Relaxed structures from a DFT study of XeF2 adsorbed on β-Si3N4(0001) with 6.0 OH and 6.0 NH per nm²

They can include metastable forms and reference structures, such as a clean host or a free molecule. Learned potentials proposed many of the starting structures, and made any amorphous part.

A slab (F2H36N60O9Si45Xe), relaxed in r2SCAN+rVV10 with the first 60 atoms held:
153
Lattice="13.1581 0 0 -6.5791 11.3953 0 0 0 29" pbc="T T F"
H 10.907 0.976 5
H 6.859 1.361 5
H 1.971 1.461 5
H 4.328 4.775 5
H 0.28 5.159 5
H 8.55 5.26 5
H -2.251 8.573 5
H 6.859 8.957 5
H 1.971 9.058 5
H 4.546 1.866 5.36
H -0.657 2.727 5.36
H 9.268 3.005 5.359
H -2.033 5.664 5.36
H 5.922 6.525 5.36
H 2.689 6.803 5.359
H 4.546 9.463 5.36
H -0.657 10.323 5.36
H -3.89 10.602 5.359
N 8.772 0 6.197
Si 10.487 0.212 6.197
Si 7.731 1.379 6.197
Si 1.52 2.207 6.197
N -0.203 2.392 6.197
N 4.609 2.426 6.197
N 8.752 2.779 6.197
N 2.193 3.798 6.197
Si 3.908 4.011 6.197
Si 1.152 5.177 6.197
Si 8.099 6.006 6.197
N -1.97 6.225 6.197
N 6.376 6.191 6.197
N 2.173 6.577 6.197
N -4.386 7.597 6.197
Si -2.672 7.809 6.197
Si 7.731 8.975 6.197
Si 1.52 9.804 6.197
N -0.203 9.989 6.197
N 4.609 10.023 6.197
N -4.406 10.375 6.197
N 4.386 0 7.649
N 10.985 1.02 7.649
N 1.97 1.372 7.649
N 6.782 1.406 7.649
Si 5.059 1.591 7.649
Si -1.152 2.42 7.649
Si 9.251 3.586 7.649
N -2.193 3.799 7.649
N 4.406 4.818 7.649
N 0.203 5.205 7.649
N 8.549 5.171 7.649
Si -1.52 5.389 7.649
Si 5.427 6.218 7.649
Si 2.672 7.384 7.649
N 4.386 7.597 7.649
N -2.173 8.617 7.649
N 1.97 8.969 7.649
N 6.782 9.003 7.649
Si 5.059 9.188 7.649
Si -1.152 10.017 7.649
Si -3.908 11.183 7.649
N 8.771 -0.001 9.121
Si 10.492 0.197 9.098
Si 7.739 1.39 9.1
Si 1.505 2.209 9.1
N -0.22 2.396 9.097
N 4.615 2.41 9.1
N 8.763 2.791 9.097
N 2.194 3.799 9.119
Si 3.914 3.997 9.099
Si 1.162 5.19 9.098
Si 8.082 6.009 9.098
N -1.966 6.208 9.097
N 6.356 6.196 9.101
N 2.187 6.591 9.101
N -4.386 7.598 9.121
Si -2.666 7.796 9.099
Si 7.74 8.989 9.1
Si 1.504 9.806 9.099
N -0.221 9.992 9.099
N 4.615 10.004 9.102
N -4.395 10.39 9.101
N 10.996 0.991 10.549
N 0.221 5.23 10.547
N 8.518 5.175 10.549
N 4.385 0.001 10.642
N 1.938 1.378 10.556
N 6.802 1.431 10.556
Si 5.078 1.586 10.564
Si -1.168 2.405 10.556
Si 9.246 3.608 10.556
N -2.194 3.797 10.645
N 4.416 4.789 10.553
Si -1.5 5.381 10.555
Si 5.413 6.201 10.566
Si 2.664 7.406 10.566
N -2.16 8.586 10.555
N 1.938 8.975 10.554
N 6.804 9.027 10.555
Si 5.083 9.184 10.566
Si -1.169 10.002 10.56
Si -3.914 11.204 10.565
N 4.386 7.597 10.664
Si 10.472 0.221 12.017
Si 7.742 1.37 12.019
Si 1.523 2.222 12.021
N -0.178 2.433 11.961
N 4.564 2.435 11.973
N 8.775 2.736 11.962
Si 3.888 4.011 12.02
Si 1.15 5.161 12.016
Si 8.114 6.015 12.018
N -2.022 6.223 11.959
N 6.411 6.219 11.971
N 2.178 6.536 11.972
Si -2.684 7.803 12.019
Si 7.743 8.961 12.021
Si 1.527 9.822 12.019
N -0.176 10.028 11.97
N 4.568 10.039 11.972
N -4.388 10.332 11.971
N 8.773 0.003 12.15
N 2.189 3.801 12.144
N -4.383 7.594 12.152
H 4.13 1.799 12.645
H 9.546 2.648 12.624
H -0.487 3.144 12.624
H -2.483 5.6 12.622
H 2.949 6.439 12.633
H 6.106 6.932 12.633
H 4.105 9.419 12.635
H -3.623 10.288 12.647
H -0.513 10.736 12.624
H 11.848 1.402 13.244
H 6.015 1.954 13.22
H 8.446 4.23 13.243
H 5.265 5.191 13.248
H -0.562 5.763 13.241
H 1.858 8.037 13.244
H -1.293 8.999 13.179
H 1.885 0.451 13.262
O 10.932 1.089 13.32
O 1.999 1.41 13.347
O 6.786 1.375 13.341
O 4.348 4.879 13.323
O 0.168 5.127 13.319
O 8.634 5.18 13.32
O -2.178 8.622 13.334
O 6.761 8.926 13.326
O 2.039 8.988 13.326
H 6.034 9.565 13.251
F 4.382 0.005 13.821
Xe -1.713 11.122 15.778
F -1.253 10.854 17.678

A slab (F2H36N60O9Si45Xe), relaxed in r2SCAN+rVV10 with the first 60 atoms held:
153
Lattice="13.1581 0 0 -6.5791 11.3953 0 0 0 29" pbc="T T F"
H 10.907 0.976 5
H 6.859 1.361 5
H 1.971 1.461 5
H 4.328 4.775 5
H 0.28 5.159 5
H 8.55 5.26 5
H -2.251 8.573 5
H 6.859 8.957 5
H 1.971 9.058 5
H 4.546 1.866 5.36
H -0.657 2.727 5.36
H 9.268 3.005 5.359
H -2.033 5.664 5.36
H 5.922 6.525 5.36
H 2.689 6.803 5.359
H 4.546 9.463 5.36
H -0.657 10.323 5.36
H -3.89 10.602 5.359
N 8.772 0 6.197
Si 10.487 0.212 6.197
Si 7.731 1.379 6.197
Si 1.52 2.207 6.197
N -0.203 2.392 6.197
N 4.609 2.426 6.197
N 8.752 2.779 6.197
N 2.193 3.798 6.197
Si 3.908 4.011 6.197
Si 1.152 5.177 6.197
Si 8.099 6.006 6.197
N -1.97 6.225 6.197
N 6.376 6.191 6.197
N 2.173 6.577 6.197
N -4.386 7.597 6.197
Si -2.672 7.809 6.197
Si 7.731 8.975 6.197
Si 1.52 9.804 6.197
N -0.203 9.989 6.197
N 4.609 10.023 6.197
N -4.406 10.375 6.197
N 4.386 0 7.649
N 10.985 1.02 7.649
N 1.97 1.372 7.649
N 6.782 1.406 7.649
Si 5.059 1.591 7.649
Si -1.152 2.42 7.649
Si 9.251 3.586 7.649
N -2.193 3.799 7.649
N 4.406 4.818 7.649
N 0.203 5.205 7.649
N 8.549 5.171 7.649
Si -1.52 5.389 7.649
Si 5.427 6.218 7.649
Si 2.672 7.384 7.649
N 4.386 7.597 7.649
N -2.173 8.617 7.649
N 1.97 8.969 7.649
N 6.782 9.003 7.649
Si 5.059 9.188 7.649
Si -1.152 10.017 7.649
Si -3.908 11.183 7.649
N 8.772 0.002 9.114
Si 10.492 0.199 9.097
Si 7.74 1.391 9.097
Si 1.505 2.209 9.099
N -0.22 2.396 9.099
N 4.611 2.407 9.099
N 8.764 2.792 9.1
N 2.194 3.798 9.122
Si 3.914 3.997 9.099
Si 1.161 5.189 9.096
Si 8.082 6.008 9.098
N -1.967 6.206 9.1
N 6.357 6.196 9.101
N 2.184 6.591 9.099
N -4.386 7.597 9.12
Si -2.666 7.795 9.098
Si 7.739 8.988 9.098
Si 1.507 9.807 9.1
N -0.22 9.992 9.102
N 4.614 10.007 9.1
N -4.392 10.388 9.101
N 10.995 0.995 10.546
N 6.797 1.427 10.546
N 0.215 5.211 10.542
N 6.799 9.024 10.55
N 1.945 1.375 10.551
Si 5.077 1.585 10.562
Si -1.165 2.404 10.562
Si 9.241 3.604 10.564
N 4.417 4.792 10.551
N 8.519 5.174 10.55
Si -1.503 5.382 10.561
Si 5.41 6.207 10.565
Si 2.661 7.404 10.565
N -2.163 8.588 10.551
N 1.951 8.98 10.552
Si 5.077 9.186 10.564
Si -1.161 9.996 10.568
Si -3.912 11.199 10.566
N 10.962 3.796 10.664
N 4.384 7.6 10.662
N -2.19 11.39 10.666
N 2.155 6.53 11.942
Si 10.466 0.223 12.012
Si 7.729 1.357 12.011
Si 1.536 2.216 12.017
N -0.167 2.415 11.969
N 4.56 2.442 11.963
N 8.751 2.736 11.971
Si 3.889 4.023 12.017
Si 1.15 5.16 12.006
Si 8.112 6.015 12.017
N -2.012 6.239 11.97
N 6.407 6.217 11.974
Si -2.69 7.815 12.016
Si 7.73 8.955 12.017
Si 1.542 9.808 12.024
N -0.164 9.999 11.98
N 4.572 10.046 11.971
N -4.402 10.33 11.972
N 8.77 0.002 12.124
N 8.77 7.595 12.143
N 2.191 3.798 12.158
H 4.102 1.821 12.629
H 9.522 2.639 12.632
H -0.475 3.128 12.629
H -2.481 5.617 12.628
H 6.104 6.933 12.634
H 4.111 9.427 12.638
H -3.635 10.241 12.638
H -0.466 10.718 12.639
H 2.809 6.577 12.72
H 6.021 1.954 13.244
H 8.448 4.235 13.245
H 5.275 5.196 13.236
H -0.559 5.756 13.233
H -1.318 8.997 13.241
H 1.863 0.448 13.277
O 10.915 1.097 13.316
O 6.746 1.313 13.314
O 2.059 1.396 13.33
H 11.836 1.398 13.252
O 4.37 4.857 13.335
O 0.162 5.109 13.312
O 8.637 5.184 13.32
O -2.233 8.682 13.321
O 6.752 8.912 13.322
H 6.026 9.553 13.256
O 2.112 9.066 13.355
H 1.845 8.173 13.601
F 2.341 6.695 14.841
Xe 2.252 5 15.953
F 2.169 3.374 17.079

A slab (F2H36N60O9Si45Xe), relaxed in r2SCAN+rVV10 with the first 60 atoms held:
153
Lattice="13.1581 0 0 -6.5791 11.3953 0 0 0 29" pbc="T T F"
H 10.907 0.976 5
H 6.859 1.361 5
H 1.971 1.461 5
H 4.328 4.775 5
H 0.28 5.159 5
H 8.55 5.26 5
H -2.251 8.573 5
H 6.859 8.957 5
H 1.971 9.058 5
H 4.546 1.866 5.36
H -0.657 2.727 5.36
H 9.268 3.005 5.359
H -2.033 5.664 5.36
H 5.922 6.525 5.36
H 2.689 6.803 5.359
H 4.546 9.463 5.36
H -0.657 10.323 5.36
H -3.89 10.602 5.359
N 8.772 0 6.197
Si 10.487 0.212 6.197
Si 7.731 1.379 6.197
Si 1.52 2.207 6.197
N -0.203 2.392 6.197
N 4.609 2.426 6.197
N 8.752 2.779 6.197
N 2.193 3.798 6.197
Si 3.908 4.011 6.197
Si 1.152 5.177 6.197
Si 8.099 6.006 6.197
N -1.97 6.225 6.197
N 6.376 6.191 6.197
N 2.173 6.577 6.197
N -4.386 7.597 6.197
Si -2.672 7.809 6.197
Si 7.731 8.975 6.197
Si 1.52 9.804 6.197
N -0.203 9.989 6.197
N 4.609 10.023 6.197
N -4.406 10.375 6.197
N 4.386 0 7.649
N 10.985 1.02 7.649
N 1.97 1.372 7.649
N 6.782 1.406 7.649
Si 5.059 1.591 7.649
Si -1.152 2.42 7.649
Si 9.251 3.586 7.649
N -2.193 3.799 7.649
N 4.406 4.818 7.649
N 0.203 5.205 7.649
N 8.549 5.171 7.649
Si -1.52 5.389 7.649
Si 5.427 6.218 7.649
Si 2.672 7.384 7.649
N 4.386 7.597 7.649
N -2.173 8.617 7.649
N 1.97 8.969 7.649
N 6.782 9.003 7.649
Si 5.059 9.188 7.649
Si -1.152 10.017 7.649
Si -3.908 11.183 7.649
N 8.771 -0.001 9.121
Si 10.492 0.197 9.098
Si 7.739 1.39 9.1
Si 1.505 2.209 9.1
N -0.22 2.396 9.097
N 4.616 2.41 9.1
N 8.764 2.791 9.097
N 2.194 3.799 9.12
Si 3.914 3.997 9.099
Si 1.162 5.19 9.098
Si 8.082 6.009 9.098
N -1.966 6.208 9.097
N 6.356 6.196 9.101
N 2.187 6.591 9.101
N -4.386 7.598 9.121
Si -2.666 7.796 9.1
Si 7.74 8.989 9.099
Si 1.504 9.805 9.099
N -0.221 9.992 9.1
N 4.615 10.004 9.101
N -4.395 10.39 9.1
N 10.997 0.991 10.549
N 0.222 5.23 10.548
N 8.518 5.174 10.548
N 4.386 0 10.641
N 1.938 1.377 10.556
N 6.802 1.432 10.556
Si 5.08 1.585 10.563
Si -1.169 2.405 10.556
Si 9.246 3.608 10.556
N -2.193 3.798 10.644
N 4.416 4.789 10.554
Si -1.499 5.382 10.555
Si 5.413 6.201 10.566
Si 2.664 7.406 10.566
N -2.161 8.586 10.556
N 1.939 8.975 10.554
N 6.803 9.027 10.554
Si 5.082 9.184 10.566
Si -1.168 10.002 10.562
Si -3.913 11.204 10.563
N 4.386 7.597 10.664
Si 10.472 0.222 12.018
Si 7.742 1.371 12.021
Si 1.522 2.221 12.021
N -0.179 2.435 11.961
N 4.563 2.434 11.971
N 8.778 2.736 11.961
Si 3.888 4.01 12.019
Si 1.151 5.16 12.017
Si 8.114 6.014 12.017
N -2.02 6.224 11.96
N 6.41 6.218 11.972
N 2.179 6.534 11.972
Si -2.684 7.803 12.021
Si 7.742 8.96 12.02
Si 1.528 9.822 12.019
N -0.175 10.027 11.97
N 4.568 10.039 11.972
N -4.388 10.332 11.97
N 2.189 3.799 12.148
N 8.774 0.003 12.151
N -4.384 7.594 12.15
H 4.129 1.793 12.639
H 9.548 2.648 12.623
H -0.487 3.146 12.623
H -2.482 5.601 12.622
H 2.95 6.439 12.633
H 6.106 6.932 12.633
H 4.102 9.418 12.634
H -3.62 10.283 12.641
H -0.517 10.722 12.635
H 1.877 0.44 13.235
H 11.85 1.403 13.242
H 6.018 1.963 13.215
H 8.449 4.23 13.242
H 5.266 5.19 13.244
H -0.562 5.762 13.241
H 1.86 8.037 13.243
H -1.306 8.999 13.21
H 6.031 9.564 13.245
O 10.934 1.089 13.32
O 1.991 1.398 13.345
O 6.789 1.385 13.343
O 4.351 4.877 13.324
O 0.168 5.126 13.319
O 8.635 5.18 13.32
O -2.192 8.62 13.341
O 6.76 8.928 13.325
O 2.043 8.987 13.325
F -2.192 11.393 13.757
Xe -2.012 11.355 15.784
F -1.841 11.321 17.749

A slab (F2H36N60O9Si45Xe), relaxed in r2SCAN+rVV10 with the first 60 atoms held:
153
Lattice="13.1581 0 0 -6.5791 11.3953 0 0 0 29" pbc="T T F"
H 10.907 0.976 5
H 6.859 1.361 5
H 1.971 1.461 5
H 4.328 4.775 5
H 0.28 5.159 5
H 8.55 5.26 5
H -2.251 8.573 5
H 6.859 8.957 5
H 1.971 9.058 5
H 4.546 1.866 5.36
H -0.657 2.727 5.36
H 9.268 3.005 5.359
H -2.033 5.664 5.36
H 5.922 6.525 5.36
H 2.689 6.803 5.359
H 4.546 9.463 5.36
H -0.657 10.323 5.36
H -3.89 10.602 5.359
N 8.772 0 6.197
Si 10.487 0.212 6.197
Si 7.731 1.379 6.197
Si 1.52 2.207 6.197
N -0.203 2.392 6.197
N 4.609 2.426 6.197
N 8.752 2.779 6.197
N 2.193 3.798 6.197
Si 3.908 4.011 6.197
Si 1.152 5.177 6.197
Si 8.099 6.006 6.197
N -1.97 6.225 6.197
N 6.376 6.191 6.197
N 2.173 6.577 6.197
N -4.386 7.597 6.197
Si -2.672 7.809 6.197
Si 7.731 8.975 6.197
Si 1.52 9.804 6.197
N -0.203 9.989 6.197
N 4.609 10.023 6.197
N -4.406 10.375 6.197
N 4.386 0 7.649
N 10.985 1.02 7.649
N 1.97 1.372 7.649
N 6.782 1.406 7.649
Si 5.059 1.591 7.649
Si -1.152 2.42 7.649
Si 9.251 3.586 7.649
N -2.193 3.799 7.649
N 4.406 4.818 7.649
N 0.203 5.205 7.649
N 8.549 5.171 7.649
Si -1.52 5.389 7.649
Si 5.427 6.218 7.649
Si 2.672 7.384 7.649
N 4.386 7.597 7.649
N -2.173 8.617 7.649
N 1.97 8.969 7.649
N 6.782 9.003 7.649
Si 5.059 9.188 7.649
Si -1.152 10.017 7.649
Si -3.908 11.183 7.649
N 8.772 0.001 9.12
Si 10.492 0.199 9.099
Si 7.74 1.392 9.098
Si 1.505 2.209 9.097
N -0.221 2.396 9.1
N 4.615 2.409 9.1
N 8.767 2.792 9.101
N 2.194 3.797 9.114
Si 3.913 3.997 9.097
Si 1.161 5.186 9.1
Si 8.083 6.007 9.099
N -1.963 6.209 9.099
N 6.358 6.198 9.099
N 2.184 6.59 9.102
N 8.771 7.596 9.123
Si -2.666 7.795 9.096
Si 7.739 8.987 9.099
Si 1.504 9.807 9.098
N -0.221 9.996 9.1
N 4.613 10.005 9.101
N -4.394 10.388 9.099
N 10.995 0.995 10.55
N 1.943 1.376 10.546
N 4.417 4.796 10.546
N -2.174 8.604 10.542
N 6.8 1.431 10.55
Si 5.079 1.591 10.564
Si -1.163 2.405 10.564
Si 9.249 3.607 10.565
N 0.222 5.216 10.552
N 8.52 5.173 10.551
Si -1.498 5.388 10.565
Si 5.413 6.206 10.562
Si 2.658 7.402 10.568
N 1.94 8.974 10.551
N 6.797 9.023 10.551
Si 5.075 9.184 10.566
Si -1.167 10.006 10.561
Si -3.915 11.202 10.562
N 4.385 0.004 10.664
N -2.19 3.799 10.662
N 4.38 7.597 10.666
N -2.003 6.263 11.942
Si 10.469 0.223 12.017
Si 7.732 1.363 12.017
Si 1.539 2.22 12.012
N -0.166 2.413 11.971
N 4.572 2.448 11.971
N 8.76 2.738 11.974
Si 3.889 4.023 12.011
Si 1.143 5.156 12.025
Si 8.118 6.016 12.016
N 6.414 6.225 11.963
N 2.163 6.538 11.98
Si -2.686 7.82 12.006
Si 7.73 8.957 12.017
Si 1.534 9.817 12.016
N -0.171 10.018 11.97
N 4.568 10.042 11.972
N -4.404 10.333 11.969
N 8.771 0.003 12.143
N 2.196 3.799 12.124
N -4.385 7.599 12.159
H 4.102 1.829 12.632
H 9.533 2.642 12.633
H -0.472 3.121 12.639
H 2.936 6.439 12.639
H 6.105 6.933 12.629
H 4.106 9.422 12.638
H -3.632 10.242 12.629
H -0.474 10.737 12.628
H -2.286 5.674 12.72
H 6.022 1.962 13.244
H 8.44 4.227 13.233
H 5.261 5.204 13.243
H 1.872 8.038 13.24
H -1.315 9.004 13.232
H 1.872 0.446 13.251
O 10.922 1.092 13.322
O 6.75 1.324 13.32
O 2.07 1.394 13.316
H 11.84 1.4 13.255
O 4.343 4.897 13.314
O 8.599 5.181 13.334
O -2.235 8.7 13.312
O 6.759 8.915 13.33
O 2.056 8.988 13.321
H 6.035 9.558 13.276
O 0.217 5.034 13.356
H -0.421 5.712 13.606
F -1.954 6.016 14.842
Xe -3.385 6.935 15.95
F 8.4 7.813 17.072

A slab (F2H36N60O9Si45Xe), relaxed in r2SCAN+rVV10 with the first 60 atoms held:
153
Lattice="13.1581 0 0 -6.5791 11.3953 0 0 0 29" pbc="T T F"
H 10.907 0.976 5
H 6.859 1.361 5
H 1.971 1.461 5
H 4.328 4.775 5
H 0.28 5.159 5
H 8.55 5.26 5
H -2.251 8.573 5
H 6.859 8.957 5
H 1.971 9.058 5
H 4.546 1.866 5.36
H -0.657 2.727 5.36
H 9.268 3.005 5.359
H -2.033 5.664 5.36
H 5.922 6.525 5.36
H 2.689 6.803 5.359
H 4.546 9.463 5.36
H -0.657 10.323 5.36
H -3.89 10.602 5.359
N 8.772 0 6.197
Si 10.487 0.212 6.197
Si 7.731 1.379 6.197
Si 1.52 2.207 6.197
N -0.203 2.392 6.197
N 4.609 2.426 6.197
N 8.752 2.779 6.197
N 2.193 3.798 6.197
Si 3.908 4.011 6.197
Si 1.152 5.177 6.197
Si 8.099 6.006 6.197
N -1.97 6.225 6.197
N 6.376 6.191 6.197
N 2.173 6.577 6.197
N -4.386 7.597 6.197
Si -2.672 7.809 6.197
Si 7.731 8.975 6.197
Si 1.52 9.804 6.197
N -0.203 9.989 6.197
N 4.609 10.023 6.197
N -4.406 10.375 6.197
N 4.386 0 7.649
N 10.985 1.02 7.649
N 1.97 1.372 7.649
N 6.782 1.406 7.649
Si 5.059 1.591 7.649
Si -1.152 2.42 7.649
Si 9.251 3.586 7.649
N -2.193 3.799 7.649
N 4.406 4.818 7.649
N 0.203 5.205 7.649
N 8.549 5.171 7.649
Si -1.52 5.389 7.649
Si 5.427 6.218 7.649
Si 2.672 7.384 7.649
N 4.386 7.597 7.649
N -2.173 8.617 7.649
N 1.97 8.969 7.649
N 6.782 9.003 7.649
Si 5.059 9.188 7.649
Si -1.152 10.017 7.649
Si -3.908 11.183 7.649
N 8.773 -0.001 9.103
Si 10.497 0.202 9.107
Si 7.739 1.393 9.103
Si 1.508 2.206 9.097
N -0.211 2.385 9.083
N 4.62 2.417 9.097
N 8.758 2.794 9.098
N 2.191 3.801 9.101
Si 3.915 4.001 9.1
Si 1.156 5.195 9.107
Si 8.084 6.006 9.102
N -1.957 6.218 9.096
N 6.359 6.194 9.098
N 2.176 6.596 9.103
N -4.387 7.598 9.097
Si -2.664 7.797 9.101
Si 7.733 8.988 9.101
Si 1.503 9.8 9.101
N -0.221 9.981 9.099
N 4.621 10.012 9.101
N -4.4 10.387 9.098
N 10.972 1.021 10.548
N 1.999 1.396 10.54
N 4.374 4.825 10.54
N 8.56 5.197 10.549
N 1.958 8.984 10.547
N 6.788 8.98 10.544
N 6.809 1.395 10.554
Si 5.087 1.583 10.559
Si -1.153 2.411 10.55
Si 9.262 3.61 10.561
N -2.181 3.8 10.587
N 0.221 5.216 10.556
Si -1.502 5.384 10.564
Si 5.405 6.217 10.562
Si 2.657 7.402 10.58
N 4.372 7.604 10.65
N -2.196 8.602 10.555
Si 5.066 9.189 10.578
Si -1.167 9.998 10.569
Si -3.901 11.199 10.56
N -2.185 11.393 10.621
N -0.121 2.433 11.887
N 4.58 2.471 11.914
N 8.775 2.728 11.928
N -2.051 6.239 11.928
N 6.426 6.215 11.915
N -0.147 10.01 11.931
N 4.562 10.082 11.941
N -4.436 10.331 11.917
Si 1.56 2.236 12.004
Si 3.902 4.037 12.039
N 2.16 6.531 11.975
Si -2.708 7.813 12.036
Si 7.719 8.95 12.031
Si 1.552 9.835 12.024
N 8.776 0.011 12.115
Si 10.478 0.274 12.063
Si 7.732 1.371 12.06
N 2.204 3.815 12.108
Si 1.122 5.154 12.066
Si 8.119 6.008 12.053
N 8.759 7.602 12.103
H -0.64 2.791 12.733
H 2.889 6.514 12.688
H 4.351 9.486 12.737
H 4.871 2.027 12.782
H 9.119 3.146 12.793
H -2.078 5.666 12.771
H 5.916 6.273 12.791
H -0.613 10.325 12.776
H -4.189 10.777 12.797
O 2.025 1.335 13.293
O 4.407 4.838 13.34
H 1.776 8.073 13.32
O 2.02 9.008 13.345
O 11.029 0.982 13.386
O 6.774 1.444 13.352
O 0.197 5.24 13.373
O 8.527 5.173 13.361
O -2.213 8.616 13.365
O 6.805 8.99 13.372
H 6.318 9.808 13.52
H 11.13 1.949 13.6
H -0.483 4.539 13.617
H 6.678 2.376 13.747
F -1.591 3.477 13.725
H 5.273 4.461 13.738
H 7.779 4.622 13.752
H -1.387 8.323 13.758
H 2.101 1.814 14.123
F 6.525 3.814 14.107
Xe 9.129 2.532 16.174

A slab (F2H36N60O9Si45Xe), relaxed in r2SCAN+rVV10 with the first 60 atoms held:
153
Lattice="13.1581 0 0 -6.5791 11.3953 0 0 0 29" pbc="T T F"
H 10.907 0.976 5
H 6.859 1.361 5
H 1.971 1.461 5
H 4.328 4.775 5
H 0.28 5.159 5
H 8.55 5.26 5
H -2.251 8.573 5
H 6.859 8.957 5
H 1.971 9.058 5
H 4.546 1.866 5.36
H -0.657 2.727 5.36
H 9.268 3.005 5.359
H -2.033 5.664 5.36
H 5.922 6.525 5.36
H 2.689 6.803 5.359
H 4.546 9.463 5.36
H -0.657 10.323 5.36
H -3.89 10.602 5.359
N 8.772 0 6.197
Si 10.487 0.212 6.197
Si 7.731 1.379 6.197
Si 1.52 2.207 6.197
N -0.203 2.392 6.197
N 4.609 2.426 6.197
N 8.752 2.779 6.197
N 2.193 3.798 6.197
Si 3.908 4.011 6.197
Si 1.152 5.177 6.197
Si 8.099 6.006 6.197
N -1.97 6.225 6.197
N 6.376 6.191 6.197
N 2.173 6.577 6.197
N -4.386 7.597 6.197
Si -2.672 7.809 6.197
Si 7.731 8.975 6.197
Si 1.52 9.804 6.197
N -0.203 9.989 6.197
N 4.609 10.023 6.197
N -4.406 10.375 6.197
N 4.386 0 7.649
N 10.985 1.02 7.649
N 1.97 1.372 7.649
N 6.782 1.406 7.649
Si 5.059 1.591 7.649
Si -1.152 2.42 7.649
Si 9.251 3.586 7.649
N -2.193 3.799 7.649
N 4.406 4.818 7.649
N 0.203 5.205 7.649
N 8.549 5.171 7.649
Si -1.52 5.389 7.649
Si 5.427 6.218 7.649
Si 2.672 7.384 7.649
N 4.386 7.597 7.649
N -2.173 8.617 7.649
N 1.97 8.969 7.649
N 6.782 9.003 7.649
Si 5.059 9.188 7.649
Si -1.152 10.017 7.649
Si -3.908 11.183 7.649
N 8.769 0.005 9.097
Si 10.491 0.202 9.1
Si 7.737 1.395 9.1
Si 1.507 2.209 9.093
N -0.218 2.384 9.102
N 4.62 2.416 9.1
N 8.756 2.796 9.101
N 2.194 3.8 9.1
Si 3.918 4.002 9.1
Si 1.156 5.191 9.104
Si 8.079 5.997 9.105
N -1.961 6.209 9.1
N 6.358 6.182 9.097
N 2.175 6.593 9.098
N 8.771 7.591 9.102
Si -2.665 7.795 9.102
Si 7.737 8.988 9.102
Si 1.51 9.806 9.101
N -0.215 9.986 9.096
N 4.609 10.013 9.091
N -4.399 10.39 9.097
N 1.994 1.398 10.539
N 4.384 4.822 10.543
N -2.212 8.621 10.544
N 2.003 9.002 10.547
N 6.801 8.998 10.531
N 4.386 0 10.622
N 10.956 1.01 10.551
N 6.799 1.399 10.555
Si 5.075 1.586 10.569
Si -1.168 2.397 10.57
Si 9.245 3.602 10.574
N 10.963 3.79 10.643
N 0.22 5.176 10.551
N 8.524 5.174 10.554
Si -1.502 5.377 10.567
Si 5.413 6.216 10.567
Si 2.676 7.406 10.561
N 4.392 7.602 10.612
Si 5.087 9.185 10.553
Si -1.169 10 10.558
Si -3.91 11.192 10.567
N -0.136 2.385 11.927
N 4.582 2.482 11.927
N -2.022 6.272 11.912
N 2.159 6.532 11.919
N -0.149 9.991 11.914
N 4.598 10.047 11.936
N -4.428 10.323 11.934
Si 10.485 0.208 12.048
Si 7.74 1.321 12.017
Si 1.551 2.244 11.984
N 8.753 2.708 11.954
Si 3.887 4.044 12.034
Si 8.123 6.029 12.033
N 6.41 6.235 11.958
Si -2.706 7.84 12.047
N 2.194 3.808 12.119
Si 1.134 5.168 12.057
N 8.757 7.607 12.11
Si 7.672 8.959 12.081
Si 1.548 9.785 12.056
N 2.205 11.373 12.107
H 6.099 6.93 12.647
H 9.465 2.716 12.684
H 4.887 2.069 12.805
H -0.629 2.546 12.799
H -1.844 5.79 12.79
H 2.477 6.945 12.793
H 5.079 9.633 12.754
H -0.693 9.89 12.769
H -3.987 10.616 12.801
O 10.964 1.053 13.336
F 1.989 1.397 13.264
O 6.746 1.391 13.319
H 5.275 5.157 13.33
O -2.157 8.618 13.344
O 6.659 8.978 13.289
H 8.302 4.273 13.352
O 4.367 4.828 13.365
O 0.193 5.218 13.357
O 8.577 5.198 13.353
O 1.916 8.957 13.38
H 0.079 6.144 13.755
H -1.321 8.201 13.755
H 1.161 8.395 13.755
H 11.716 0.641 13.874
H 6.969 0.81 14.051
F -0.044 7.587 14.142
H 6.496 10.384 14.211
H 0.573 0.357 14.545
O 6.317 11.278 14.61
Xe -2.371 11.372 15.558
